Relaxed point defects in Sc8N7 (Fm-3m)

Each is one defect in a periodic cell, named by the atoms that it adds and removes. Nearby atoms may have rearranged, and its site needn't be the most stable one. Unless it was free, the lattice is the bulk crystal's, which may come from another functional.

One N vacancy (N41Sc48), relaxed in r2SCAN:
89
Lattice="9.0093 -4.5046 4.5046 18.0186 0 0 13.5139 -4.5046 18.0186" pbc="T T T"
Sc 6.705 0 0
Sc 11.314 0 0
N 4.505 -2.25 2.254
N 9.011 -2.25 2.258
N 13.514 -2.25 2.255
N 18.017 -2.246 2.254
Sc 9.009 -2.199 4.404
Sc 11.306 -4.498 4.512
N 13.512 -4.504 4.506
N 22.526 -4.503 4.506
Sc 24.732 -4.498 4.511
N 6.776 -2.25 4.514
Sc 13.524 -2.303 4.496
N 15.763 -2.254 4.505
N 20.273 -2.254 4.506
Sc 22.513 -2.304 4.494
N 11.243 -2.25 4.514
Sc 18.019 -2.215 4.519
Sc 13.524 -4.515 6.706
Sc 22.513 -4.513 6.706
Sc 27.028 -4.606 6.81
N 11.243 -4.496 6.759
N 15.764 -4.504 6.755
Sc 18.018 -4.491 6.794
N 20.274 -4.504 6.755
N 24.794 -4.495 6.76
Sc 6.67 -2.252 6.757
Sc 11.349 -2.253 6.757
N 13.499 -2.252 6.757
Sc 15.766 -2.252 6.757
N 18.019 -2.252 6.757
Sc 20.272 -2.252 6.757
N 22.538 -2.252 6.757
Sc 11.206 -4.501 9.006
Sc 15.821 -4.508 9.013
N 18.019 -4.506 9.01
Sc 20.215 -4.508 9.012
Sc 24.832 -4.502 9.006
N 27.028 -4.504 9.008
N 6.776 -2.255 9
N 11.243 -2.255 9
Sc 18.018 -2.29 8.995
Sc 9.009 -2.306 9.11
Sc 27.028 -4.519 11.224
Sc 18.019 -4.404 11.208
N 11.264 -4.506 11.263
Sc 13.504 -4.494 11.313
N 15.785 -4.514 11.259
N 20.252 -4.514 11.259
Sc 22.533 -4.496 11.312
N 24.772 -4.505 11.263
N 24.773 -6.755 13.513
N 29.283 -6.755 13.513
Sc 22.533 -6.706 13.524
Sc 31.523 -6.706 13.522
N 13.516 -4.506 13.513
Sc 15.722 -4.511 13.507
Sc 20.315 -4.512 13.508
N 22.521 -4.506 13.513
Sc 24.723 -4.505 13.514
Sc 29.332 -4.504 13.514
Sc 13.518 -4.512 15.706
Sc 22.519 -4.508 15.715
N 18.017 -6.759 15.76
Sc 20.279 -6.757 15.777
N 22.523 -6.759 15.764
N 27.029 -6.763 15.764
N 31.533 -6.759 15.764
Sc 33.777 -6.756 15.779
Sc 24.767 -6.746 15.766
Sc 29.288 -6.745 15.767
N 15.766 -4.505 15.766
Sc 18.015 -4.497 15.826
N 20.269 -4.505 15.766
N 24.776 -4.505 15.766
Sc 27.032 -4.501 15.818
N 29.282 -4.504 15.767
N 20.271 -6.757 18.019
Sc 22.527 -6.808 18.015
N 24.778 -6.757 18.018
N 29.28 -6.757 18.019
Sc 31.529 -6.817 18.011
N 33.783 -6.757 18.019
Sc 18.015 -6.706 18.022
Sc 27.032 -6.697 18.026
Sc 20.263 -6.757 20.26
Sc 24.783 -6.757 20.259
Sc 29.273 -6.769 20.27
Sc 33.793 -6.768 20.271
